Relaxed structures from a DFT study of Ti(CH3NCH2) adsorbed on Al-terminated Al3Ti(110)

They can include metastable forms and reference structures, such as a clean host or a free molecule. Learned potentials proposed many of the starting structures, and made any amorphous part.

A slab (Al66C2H5NTi19, net moment 1 μB), relaxed in rev-vdW-DF2 with the first 48 atoms held:
93
Lattice="10.842 0 0 -2.7105 12.9145 0 0 0 25" pbc="T T F"
Al 1.355 2.152 6
Al 4.066 2.152 6
Al 6.776 2.152 6
Al 9.487 2.152 6
Al -1.355 6.457 6
Al 1.355 6.457 6
Al 4.066 6.457 6
Al 6.776 6.457 6
Al -1.355 10.762 6
Al 1.355 10.762 6
Al 4.066 10.762 6
Al 6.776 10.762 6
Al 0 0 7.355
Ti 2.711 0 7.355
Al 5.421 0 7.355
Ti 8.132 0 7.355
Ti 0 4.305 7.355
Al 2.71 4.305 7.355
Ti 5.421 4.305 7.355
Al 8.132 4.305 7.355
Al 0 8.61 7.355
Ti 2.711 8.61 7.355
Al 5.421 8.61 7.355
Ti 8.131 8.61 7.355
Al 1.355 2.152 8.71
Al 4.066 2.152 8.71
Al 6.776 2.152 8.71
Al 9.487 2.152 8.71
Al -1.355 6.457 8.71
Al 1.355 6.457 8.71
Al 4.066 6.457 8.71
Al 6.776 6.457 8.71
Al -1.355 10.762 8.71
Al 1.355 10.762 8.71
Al 4.066 10.762 8.71
Al 6.776 10.762 8.71
Ti 0 0 10.066
Al 2.711 0 10.066
Ti 5.421 0 10.066
Al 8.132 0 10.066
Al 0 4.305 10.066
Ti 2.71 4.305 10.066
Al 5.421 4.305 10.066
Ti 8.132 4.305 10.066
Ti 0 8.61 10.066
Al 2.711 8.61 10.066
Ti 5.421 8.61 10.066
Al 8.131 8.61 10.066
Al 1.363 2.13 11.404
Al 4.07 2.148 11.391
Al 9.482 2.127 11.39
Al 6.771 2.153 11.399
Al -1.358 6.481 11.431
Al 1.35 6.474 11.427
Al 4.067 6.46 11.406
Al 6.77 6.456 11.409
Al -1.358 10.767 11.407
Al 1.352 10.761 11.406
Al 4.062 10.76 11.407
Al 6.772 10.766 11.404
Ti -0.01 4.264 12.669
Ti 2.712 0.013 12.781
Ti 8.113 0.008 12.767
Ti 5.416 4.317 12.78
Ti 2.698 8.607 12.787
Ti 8.115 8.637 12.775
Al -0.011 8.629 12.943
Al 2.702 12.904 12.948
Al -0.003 0.045 12.954
Al 2.702 4.3 12.955
Al 8.14 4.337 13.018
Al 5.405 8.636 12.963
Al 6.738 2.15 14.041
Al 4.1 2.155 14.024
Al 9.39 2.087 14.129
Al 1.322 6.486 14.137
Al 4.051 6.466 14.062
Al 6.752 6.486 14.069
Al -1.363 10.776 14.062
Al 1.341 10.769 14.061
Al 4.052 10.777 14.061
Al 6.763 10.792 14.055
Al 1.433 2.132 14.181
Al 9.441 6.59 14.156
Ti -0.187 4.245 15.1
N 0.84 2.65 15.969
C 10.281 2.269 16.113
H 10.124 1.178 16.225
H 2.651 3.108 16.941
H 9.787 2.755 16.985
C 1.673 2.657 17.173
H 1.841 1.631 17.545
H 1.201 3.242 17.982

A slab (Al66C2H5NTi19, net moment 0.4 μB), relaxed in rev-vdW-DF2 with the first 48 atoms held:
93
Lattice="10.842 0 0 -2.7105 12.9145 0 0 0 25" pbc="T T F"
Al 1.355 2.152 6
Al 4.066 2.152 6
Al 6.776 2.152 6
Al 9.487 2.152 6
Al -1.355 6.457 6
Al 1.355 6.457 6
Al 4.066 6.457 6
Al 6.776 6.457 6
Al -1.355 10.762 6
Al 1.355 10.762 6
Al 4.066 10.762 6
Al 6.776 10.762 6
Al 0 0 7.355
Ti 2.711 0 7.355
Al 5.421 0 7.355
Ti 8.132 0 7.355
Ti 0 4.305 7.355
Al 2.71 4.305 7.355
Ti 5.421 4.305 7.355
Al 8.132 4.305 7.355
Al 0 8.61 7.355
Ti 2.711 8.61 7.355
Al 5.421 8.61 7.355
Ti 8.131 8.61 7.355
Al 1.355 2.152 8.71
Al 4.066 2.152 8.71
Al 6.776 2.152 8.71
Al 9.487 2.152 8.71
Al -1.355 6.457 8.71
Al 1.355 6.457 8.71
Al 4.066 6.457 8.71
Al 6.776 6.457 8.71
Al -1.355 10.762 8.71
Al 1.355 10.762 8.71
Al 4.066 10.762 8.71
Al 6.776 10.762 8.71
Ti 0 0 10.066
Al 2.711 0 10.066
Ti 5.421 0 10.066
Al 8.132 0 10.066
Al 0 4.305 10.066
Ti 2.71 4.305 10.066
Al 5.421 4.305 10.066
Ti 8.132 4.305 10.066
Ti 0 8.61 10.066
Al 2.711 8.61 10.066
Ti 5.421 8.61 10.066
Al 8.131 8.61 10.066
Al 1.356 2.153 11.402
Al 4.07 2.153 11.405
Al 6.779 2.152 11.411
Al 9.491 2.15 11.41
Al 1.368 6.434 11.391
Al 9.473 6.434 11.416
Al 4.066 6.462 11.402
Al 6.765 6.465 11.394
Al -1.366 10.782 11.437
Al 1.359 10.787 11.416
Al 4.063 10.764 11.404
Al 6.77 10.758 11.403
Ti 0.005 4.298 12.75
Al -0.014 8.574 12.696
Ti 2.713 0.023 12.759
Ti 8.137 0 12.789
Ti 5.426 4.304 12.774
Ti 2.678 8.613 12.832
Ti 8.129 8.607 12.803
Al 5.419 0.005 12.95
Al 2.715 4.294 12.97
Al 8.139 4.291 12.976
Al 5.409 8.617 12.952
Al -2.697 12.904 12.98
Al 4.089 6.453 14.041
Al 6.762 6.462 14.025
Al 4.074 10.775 14.046
Al 6.782 10.769 14.046
Al 4.072 2.15 14.062
Al 6.778 2.147 14.067
Al 1.354 2.157 14.057
Al 9.494 2.165 14.064
Al 1.396 6.428 14.111
Al -1.316 10.69 14.126
Al 1.345 10.8 14.093
Al 9.451 6.448 14.19
Ti 0.231 8.54 15.229
N -0.848 6.941 16.005
C 0.556 6.619 16.183
H 0.787 5.542 16.277
H 8.154 7.438 16.89
H 1.017 7.137 17.062
C 9.138 7.044 17.188
H 8.997 6.055 17.658
H -1.273 7.72 17.949

A slab (Al66C2H5NTi19), relaxed in rev-vdW-DF2 with the first 48 atoms held:
93
Lattice="10.842 0 0 -2.7105 12.9145 0 0 0 25" pbc="T T F"
Al 1.355 2.152 6
Al 4.066 2.152 6
Al 6.776 2.152 6
Al 9.487 2.152 6
Al -1.355 6.457 6
Al 1.355 6.457 6
Al 4.066 6.457 6
Al 6.776 6.457 6
Al -1.355 10.762 6
Al 1.355 10.762 6
Al 4.066 10.762 6
Al 6.776 10.762 6
Al 0 0 7.355
Ti 2.711 0 7.355
Al 5.421 0 7.355
Ti 8.132 0 7.355
Ti 0 4.305 7.355
Al 2.71 4.305 7.355
Ti 5.421 4.305 7.355
Al 8.132 4.305 7.355
Al 0 8.61 7.355
Ti 2.711 8.61 7.355
Al 5.421 8.61 7.355
Ti 8.131 8.61 7.355
Al 1.355 2.152 8.71
Al 4.066 2.152 8.71
Al 6.776 2.152 8.71
Al 9.487 2.152 8.71
Al -1.355 6.457 8.71
Al 1.355 6.457 8.71
Al 4.066 6.457 8.71
Al 6.776 6.457 8.71
Al -1.355 10.762 8.71
Al 1.355 10.762 8.71
Al 4.066 10.762 8.71
Al 6.776 10.762 8.71
Ti 0 0 10.066
Al 2.711 0 10.066
Ti 5.421 0 10.066
Al 8.132 0 10.066
Al 0 4.305 10.066
Ti 2.71 4.305 10.066
Al 5.421 4.305 10.066
Ti 8.132 4.305 10.066
Ti 0 8.61 10.066
Al 2.711 8.61 10.066
Ti 5.421 8.61 10.066
Al 8.131 8.61 10.066
Al 6.771 2.128 11.433
Al 9.499 2.129 11.408
Al 1.358 2.151 11.395
Al 4.059 2.157 11.389
Al -1.352 6.477 11.418
Al 1.354 6.458 11.406
Al 4.063 6.46 11.4
Al 6.769 6.473 11.444
Al -1.353 10.762 11.404
Al 1.358 10.762 11.412
Al 4.071 10.76 11.411
Al 6.778 10.762 11.402
Al 8.124 4.283 12.702
Ti 2.714 -0.001 12.778
Ti -0.022 4.305 12.821
Ti 5.428 4.308 12.797
Ti 2.712 8.612 12.785
Ti 8.133 8.629 12.768
Ti 5.43 12.904 12.765
Al 5.437 0.014 13.008
Al 2.704 4.315 12.952
Al -0.005 8.609 12.962
Al 5.433 8.592 12.985
Al 8.131 12.911 12.96
Al 1.366 2.14 14.037
Al 4.053 2.155 14.014
Al 4.062 6.468 14.047
Al 9.484 2.135 14.065
Al 6.796 6.409 14.149
Al 9.46 6.445 14.086
Al 1.355 6.47 14.053
Al -1.349 10.761 14.061
Al 1.359 10.76 14.066
Al 4.067 10.763 14.064
Al 6.774 10.765 14.053
Al 6.788 2.195 14.24
Ti 8.18 4.212 15.329
C 6.829 2.705 16.389
H 7.008 1.632 16.619
H 5.776 2.964 16.613
N 7.779 3.574 17.026
C 7.942 3.538 18.458
H 8.26 2.533 18.794
H 8.701 4.268 18.77
H 6.992 3.778 18.97

A slab (Al66C2H5NTi19), relaxed in rev-vdW-DF2 with the first 48 atoms held:
93
Lattice="10.842 0 0 -2.7105 12.9145 0 0 0 25" pbc="T T F"
Al 1.355 2.152 6
Al 4.066 2.152 6
Al 6.776 2.152 6
Al 9.487 2.152 6
Al -1.355 6.457 6
Al 1.355 6.457 6
Al 4.066 6.457 6
Al 6.776 6.457 6
Al -1.355 10.762 6
Al 1.355 10.762 6
Al 4.066 10.762 6
Al 6.776 10.762 6
Al 0 0 7.355
Ti 2.711 0 7.355
Al 5.421 0 7.355
Ti 8.132 0 7.355
Ti 0 4.305 7.355
Al 2.71 4.305 7.355
Ti 5.421 4.305 7.355
Al 8.132 4.305 7.355
Al 0 8.61 7.355
Ti 2.711 8.61 7.355
Al 5.421 8.61 7.355
Ti 8.131 8.61 7.355
Al 1.355 2.152 8.71
Al 4.066 2.152 8.71
Al 6.776 2.152 8.71
Al 9.487 2.152 8.71
Al -1.355 6.457 8.71
Al 1.355 6.457 8.71
Al 4.066 6.457 8.71
Al 6.776 6.457 8.71
Al -1.355 10.762 8.71
Al 1.355 10.762 8.71
Al 4.066 10.762 8.71
Al 6.776 10.762 8.71
Ti 0 0 10.066
Al 2.711 0 10.066
Ti 5.421 0 10.066
Al 8.132 0 10.066
Al 0 4.305 10.066
Ti 2.71 4.305 10.066
Al 5.421 4.305 10.066
Ti 8.132 4.305 10.066
Ti 0 8.61 10.066
Al 2.711 8.61 10.066
Ti 5.421 8.61 10.066
Al 8.131 8.61 10.066
Al 1.362 2.14 11.396
Al 4.072 2.148 11.399
Al 9.484 2.135 11.415
Al 6.771 2.151 11.383
Al -1.352 6.472 11.434
Al 1.357 6.475 11.421
Al 4.074 6.461 11.403
Al 6.775 6.455 11.406
Al -1.36 10.764 11.406
Al 1.349 10.761 11.406
Al 4.062 10.762 11.41
Al 6.772 10.764 11.411
Ti 0.01 4.276 12.65
Ti 2.702 0.008 12.781
Ti 8.12 0.022 12.789
Ti 5.422 4.307 12.787
Ti 2.701 8.606 12.788
Ti 8.123 8.61 12.785
Al 2.713 4.319 12.944
Al 10.832 0.023 12.99
Al 8.156 4.296 12.989
Al -0.008 8.612 12.957
Al 5.412 8.629 12.963
Al 2.695 12.895 12.95
Al 6.73 2.134 14.014
Al 1.374 2.14 14.06
Al 4.063 2.158 14.05
Al 1.345 6.489 14.119
Al 4.061 6.461 14.062
Al 6.756 6.469 14.062
Al -1.364 10.757 14.058
Al 1.342 10.757 14.064
Al 4.059 10.771 14.067
Al 6.768 10.782 14.065
Al 9.447 2.111 14.234
Al 9.453 6.534 14.157
Ti -0.158 4.252 15.228
C 9.476 2.596 16.361
H 8.39 2.696 16.572
H 9.817 1.588 16.673
N -0.592 3.658 16.931
C -0.644 3.93 18.346
H -0.055 4.828 18.58
H 9.157 4.093 18.679
H -0.233 3.082 18.925

A slab (Al66C2H5NTi19, net moment 1 μB), relaxed in rev-vdW-DF2 with the first 48 atoms held:
93
Lattice="10.842 0 0 -2.7105 12.9145 0 0 0 25" pbc="T T F"
Al 1.355 2.152 6
Al 4.066 2.152 6
Al 6.776 2.152 6
Al 9.487 2.152 6
Al -1.355 6.457 6
Al 1.355 6.457 6
Al 4.066 6.457 6
Al 6.776 6.457 6
Al -1.355 10.762 6
Al 1.355 10.762 6
Al 4.066 10.762 6
Al 6.776 10.762 6
Al 0 0 7.355
Ti 2.711 0 7.355
Al 5.421 0 7.355
Ti 8.132 0 7.355
Ti 0 4.305 7.355
Al 2.71 4.305 7.355
Ti 5.421 4.305 7.355
Al 8.132 4.305 7.355
Al 0 8.61 7.355
Ti 2.711 8.61 7.355
Al 5.421 8.61 7.355
Ti 8.131 8.61 7.355
Al 1.355 2.152 8.71
Al 4.066 2.152 8.71
Al 6.776 2.152 8.71
Al 9.487 2.152 8.71
Al -1.355 6.457 8.71
Al 1.355 6.457 8.71
Al 4.066 6.457 8.71
Al 6.776 6.457 8.71
Al -1.355 10.762 8.71
Al 1.355 10.762 8.71
Al 4.066 10.762 8.71
Al 6.776 10.762 8.71
Ti 0 0 10.066
Al 2.711 0 10.066
Ti 5.421 0 10.066
Al 8.132 0 10.066
Al 0 4.305 10.066
Ti 2.71 4.305 10.066
Al 5.421 4.305 10.066
Ti 8.132 4.305 10.066
Ti 0 8.61 10.066
Al 2.711 8.61 10.066
Ti 5.421 8.61 10.066
Al 8.131 8.61 10.066
Al 4.061 2.149 11.41
Al 1.355 2.154 11.416
Al 6.775 2.158 11.403
Al 9.489 2.151 11.412
Al 1.354 6.448 11.39
Al 6.763 6.437 11.397
Al 9.481 6.444 11.431
Al 4.055 6.461 11.4
Al -1.361 10.77 11.446
Al 1.349 10.771 11.391
Al 4.056 10.759 11.402
Al 6.771 10.784 11.424
Ti 8.099 8.594 12.66
Ti 8.107 0.019 12.765
Ti -0.015 4.334 12.813
Ti 5.397 4.293 12.767
Al -0.01 8.593 12.837
Ti 2.702 8.615 12.781
Ti -0.023 12.881 12.816
Al 5.398 0.02 12.958
Al 10.825 0.008 12.964
Al 2.692 4.284 12.967
Al 8.126 4.334 13.006
Al 5.415 8.636 12.981
Al 1.364 6.454 14.029
Al 1.336 10.765 14.028
Al 1.324 2.148 14.076
Al 4.032 2.145 14.069
Al 6.753 2.162 14.057
Al 9.464 2.163 14.069
Al 6.695 6.362 14.066
Al 4.035 6.463 14.055
Al 4.033 10.771 14.062
Al 6.71 10.911 14.136
Al -1.417 10.601 14.248
Al -1.364 6.587 14.261
Ti 7.793 8.631 15.175
H -0.064 9.051 15.896
N -1.533 7.486 16.013
C -1.108 8.851 16.184
H 8.585 5.752 16.973
C 9.12 6.681 17.226
H -1.311 9.24 17.198
H -0.746 6.418 17.671
H 8.534 7.222 17.99
